Relaxed surfaces of HoRhGe2 (Immm)

Miller indices refer to the conventional cell with roughly a = 4.3 Å, b = 8.9 Å, c = 15.9 Å. A slab's termination, or an adsorbate's site, needn't be the most stable one. Unless it was free, the lattice is the bulk crystal's, which may come from another functional.

A (001) slab (32 Ge, 16 Ho and 16 Rh atoms), relaxed in r2SCAN:
64
Lattice="8.4936 0 0 0 8.8307 0 0 0 31.183" pbc="T T F"
Ho 0 2.028 8.092
Ho 0 6.803 8.092
Ge 1.947 0 8.828
Ge 6.547 0 8.828
Ge 1.635 4.415 8.996
Ge 6.859 4.415 8.996
Rh 2.123 2.183 9.995
Rh 6.37 2.183 9.995
Rh 2.123 6.647 9.995
Rh 6.37 6.647 9.995
Ge 4.247 3.096 10.734
Ge 4.247 5.735 10.734
Ho 4.247 0 10.763
Ge 0 3.055 10.87
Ge 0 5.775 10.87
Ho 0 0 11.026
Ho 2.136 4.415 12.312
Ho 6.358 4.415 12.312
Ge 2.157 1.347 12.428
Ge 6.336 1.347 12.428
Ge 2.157 7.484 12.428
Ge 6.336 7.484 12.428
Rh 0 2.182 13.267
Rh 4.247 2.203 13.281
Rh 0 6.649 13.267
Rh 4.247 6.628 13.281
Ge 4.247 0 14.34
Ge 0 0 14.365
Ge 0 4.415 14.377
Ge 4.247 4.415 14.358
Ho 2.126 2.325 15.592
Ho 6.367 2.325 15.592
Ho 2.126 6.506 15.592
Ho 6.367 6.506 15.592
Ge 0 0 16.818
Ge 4.247 0 16.843
Ge 0 4.415 16.806
Ge 4.247 4.415 16.825
Rh 0 2.182 17.916
Rh 4.247 2.203 17.902
Rh 0 6.649 17.916
Rh 4.247 6.628 17.902
Ge 2.157 1.347 18.755
Ge 6.336 1.347 18.755
Ge 2.157 7.484 18.755
Ge 6.336 7.484 18.755
Ho 2.136 4.415 18.871
Ho 6.358 4.415 18.871
Ho 0 0 20.157
Ge 0 3.055 20.313
Ge 0 5.775 20.313
Ho 4.247 0 20.42
Ge 4.247 3.096 20.449
Ge 4.247 5.735 20.449
Rh 2.123 2.183 21.188
Rh 6.37 2.183 21.188
Rh 2.123 6.647 21.188
Rh 6.37 6.647 21.188
Ge 1.635 4.415 22.187
Ge 6.859 4.415 22.187
Ge 1.947 0 22.355
Ge 6.547 0 22.355
Ho 0 2.028 23.091
Ho 0 6.803 23.091

A (001) slab (16 Ge, 8 Ho and 8 Rh atoms), relaxed in r2SCAN with the first 13 atoms held:
32
Lattice="4.2468 0 0 0 8.8307 0 0 0 29.9573" pbc="T T F"
Ho 2.123 4.415 12.33
Ge 2.123 1.353 12.445
Ge 2.123 7.477 12.445
Rh 0 2.193 13.275
Rh 0 6.637 13.275
Ge 0 0 14.348
Ge 0 4.415 14.366
Ho 2.123 2.338 15.592
Ho 2.123 6.493 15.592
Ge 0 0 16.835
Ge 0 4.415 16.817
Rh 0 2.193 17.908
Rh 0 6.637 17.908
Ho 0 2.108 8.115
Ho 0 6.722 8.115
Ge 2.123 0 8.599
Ge 2.123 4.415 8.657
Rh 2.123 2.228 9.973
Rh 2.123 6.603 9.973
Ho 0 0 10.863
Ge 0 3.079 10.875
Ge 0 5.752 10.875
Ge 2.123 1.369 18.76
Ho 2.123 4.415 18.815
Ge 2.123 7.461 18.76
Ho 0 0 20.169
Ge 0 3.063 20.388
Ge 0 5.768 20.388
Rh 2.123 2.138 21.215
Rh 2.123 6.692 21.215
Ge 2.123 4.415 22.043
Ge 2.123 0 22.194

A (103) slab (32 Ge, 16 Ho and 16 Rh atoms), relaxed in r2SCAN with the first 22 atoms held:
64
Lattice="8.8307 0 0 -4.4153 10.1651 0 0 0 27.9434" pbc="T T F"
Rh -2.193 7.978 12.114
Rh 2.193 7.978 12.114
Ho 2.338 4.842 12.317
Ho 6.493 4.842 12.317
Rh 2.193 1.707 12.52
Rh 6.637 1.707 12.52
Ge 0 2.543 13.192
Ge 4.415 2.557 13.204
Ho 0 9.805 13.583
Ge -3.062 9.894 13.655
Ge 3.062 9.894 13.655
Ge -1.353 7.295 14.289
Ge 1.353 7.295 14.289
Ho 4.415 7.384 14.361
Ge 4.415 4.467 14.74
Ge 0 4.481 14.751
Rh -2.193 5.317 15.423
Rh 2.193 5.317 15.423
Ho 2.338 2.181 15.626
Ho 6.493 2.181 15.626
Rh -2.222 9.211 15.83
Rh 2.222 9.211 15.83
Ge 3.11 2.597 7.711
Ge 5.721 2.597 7.711
Ho 0 2.515 7.912
Ge 4.415 9.667 8.212
Ge 0 9.79 8.376
Rh 2.19 0.487 8.742
Rh 6.64 0.487 8.742
Rh 2.187 4.343 9.246
Rh 6.644 4.343 9.246
Ho -2.331 7.512 9.31
Ho 2.331 7.512 9.31
Ge 0 5.359 9.365
Ge 4.415 5.252 9.53
Ho 4.415 2.291 10.335
Ge 1.365 2.363 10.347
Ge 7.466 2.363 10.347
Ge -1.369 9.971 10.961
Ge 1.369 9.971 10.961
Ho 4.415 9.993 11.101
Ge 0 6.918 11.461
Ge 4.415 6.968 11.478
Ge 0 0.105 16.483
Ge 4.415 0.056 16.466
Ho 0 7.196 16.842
Ge -3.046 7.217 16.982
Ge 3.046 7.217 16.982
Ge -1.365 4.66 17.596
Ge 1.365 4.66 17.596
Ho 4.415 4.732 17.608
Ge 4.415 1.772 18.413
Ge 0 1.665 18.579
Ho -2.084 9.676 18.634
Ho 2.084 9.676 18.634
Rh 2.187 2.681 18.698
Rh 6.644 2.681 18.698
Rh -2.19 6.537 19.202
Rh 2.19 6.537 19.202
Ge 4.415 7.398 19.567
Ge 0 7.522 19.732
Ho 0 4.509 20.032
Ge 3.11 4.427 20.232
Ge 5.721 4.427 20.232

A (105) slab (40 Ge, 20 Ho and 20 Rh atoms), relaxed in r2SCAN:
80
Lattice="8.8307 0 0 -4.4153 13.2465 0 0 0 26.6714" pbc="T T F"
Ge 4.415 8.615 8.034
Ge 1.368 1.017 8.104
Ge 7.462 1.017 8.104
Rh 2.237 3.26 8.063
Rh 6.593 3.261 8.062
Ge -1.385 11.801 8.076
Ge 1.384 11.801 8.076
Ho 4.415 1.167 8.178
Ge 4.415 4.261 8.289
Ge 0 8.651 8.293
Ho 4.415 11.637 8.259
Ge 0 4.063 8.509
Ho 2.29 6.392 8.665
Ho 6.541 6.392 8.665
Rh -2.234 9.576 8.734
Rh 2.234 9.577 8.735
Rh -2.207 13.158 10.172
Rh 2.207 13.159 10.173
Ge 4.415 5.366 10.604
Ge 0 5.416 10.655
Ho 0 10.949 10.678
Ge -3.066 10.974 10.716
Ge 3.065 10.974 10.717
Ho 2.286 3.007 10.755
Ho 6.545 3.007 10.755
Ge -1.39 8.391 10.771
Ge 1.39 8.392 10.77
Ge 0 0.591 10.944
Ho 4.415 8.37 10.91
Ge 4.415 0.608 11.045
Rh 2.209 6.188 11.521
Rh 6.622 6.187 11.522
Rh -2.224 9.895 12.702
Rh 2.224 9.895 12.702
Ge 0 1.978 13.03
Ge 4.416 2.041 13.033
Ho 0 7.557 13.237
Ge -1.311 4.774 13.265
Ge 1.311 4.774 13.264
Ho -2.109 12.878 13.337
Ho 2.109 12.878 13.335
Ho 4.415 4.953 13.434
Ge 3.104 7.735 13.408
Ge 5.727 7.735 13.407
Ge 0 10.468 13.638
Ge 4.415 10.531 13.642
Rh 2.191 2.615 13.97
Rh 6.639 2.614 13.97
Rh 6.624 6.322 15.15
Rh 2.206 6.322 15.15
Ge 0 11.902 15.627
Ge 4.415 11.918 15.727
Ho 0 4.14 15.761
Ge 3.026 4.118 15.901
Ge 5.805 4.118 15.901
Ho -2.13 9.502 15.917
Ho 2.129 9.503 15.917
Ge 1.35 1.535 15.955
Ge 7.481 1.536 15.955
Ho 4.416 1.56 15.994
Ge 4.415 7.093 16.016
Ge 0 7.143 16.068
Rh -2.207 12.597 16.499
Rh 2.207 12.598 16.499
Rh 2.181 2.932 17.937
Rh 6.649 2.933 17.937
Ho 2.125 6.118 18.006
Ho 6.705 6.118 18.006
Ge 4.415 8.446 18.163
Ho 0 0.872 18.412
Ge 4.415 3.858 18.378
Ge 0 8.248 18.383
Ho 0 11.342 18.493
Ge 3.031 0.708 18.595
Ge 5.8 0.709 18.596
Ge 0 3.894 18.637
Rh -2.178 9.248 18.609
Rh 2.178 9.249 18.609
Ge -3.046 11.492 18.567
Ge 3.048 11.493 18.567

A (100) slab (40 Ge, 20 Ho and 20 Rh atoms), relaxed in r2SCAN:
80
Lattice="8.8307 0 0 0 15.843 0 0 0 23.8336" pbc="T T F"
Ge 3.104 3.083 7.46
Ge 5.727 3.083 7.46
Ge 0 6.618 7.523
Ge 0 9.225 7.523
Ge 3.104 12.76 7.46
Ge 5.727 12.76 7.46
Ge 4.415 6.702 7.623
Ge 4.415 9.141 7.623
Ho 0 3.491 7.71
Ho 0 12.352 7.71
Rh 2.196 5.552 7.758
Rh 6.635 5.552 7.758
Rh 2.196 10.291 7.758
Rh 6.635 10.291 7.758
Ho 2.254 0 8.095
Ho 6.577 0 8.095
Ge 0 1.256 9.727
Ho 4.415 4.634 9.728
Ho 2.258 7.921 9.727
Ho 6.572 7.921 9.727
Ho 4.415 11.209 9.728
Ge 0 14.587 9.727
Ge 4.415 1.28 9.77
Rh 2.227 2.323 9.796
Rh 6.604 2.323 9.796
Ge 1.381 4.787 9.835
Ge 7.449 4.787 9.835
Ge 1.381 11.056 9.835
Ge 7.449 11.056 9.835
Rh 2.227 13.52 9.796
Rh 6.604 13.52 9.796
Ge 4.415 14.563 9.77
Ho 2.109 0 11.917
Ho 6.722 0 11.917
Ho 0 3.245 11.917
Ge 3.063 3.212 11.917
Ge 5.767 3.212 11.917
Rh 2.21 5.664 11.917
Rh 6.62 5.664 11.917
Ge 0 6.704 11.917
Ge 4.415 6.707 11.917
Ge 0 9.139 11.917
Ge 4.415 9.136 11.917
Rh 2.21 10.179 11.917
Rh 6.62 10.179 11.917
Ho 0 12.598 11.917
Ge 3.063 12.631 11.917
Ge 5.767 12.631 11.917
Rh 2.227 2.323 14.037
Rh 6.604 2.323 14.037
Ge 1.381 4.787 13.998
Ge 7.449 4.787 13.998
Ge 1.381 11.056 13.998
Ge 7.449 11.056 13.998
Rh 2.227 13.52 14.037
Rh 6.604 13.52 14.037
Ge 0 1.256 14.107
Ge 4.415 1.28 14.064
Ho 4.415 4.634 14.106
Ho 2.258 7.921 14.107
Ho 6.572 7.921 14.107
Ho 4.415 11.209 14.106
Ge 0 14.587 14.107
Ge 4.415 14.563 14.064
Ho 2.254 0 15.738
Ho 6.577 0 15.738
Ho 0 3.491 16.124
Rh 2.196 5.552 16.075
Rh 6.635 5.552 16.075
Rh 2.196 10.291 16.075
Rh 6.635 10.291 16.075
Ho 0 12.352 16.124
Ge 4.415 6.702 16.211
Ge 4.415 9.141 16.211
Ge 0 6.618 16.311
Ge 0 9.225 16.311
Ge 3.104 3.083 16.373
Ge 5.727 3.083 16.373
Ge 3.104 12.76 16.373
Ge 5.727 12.76 16.373
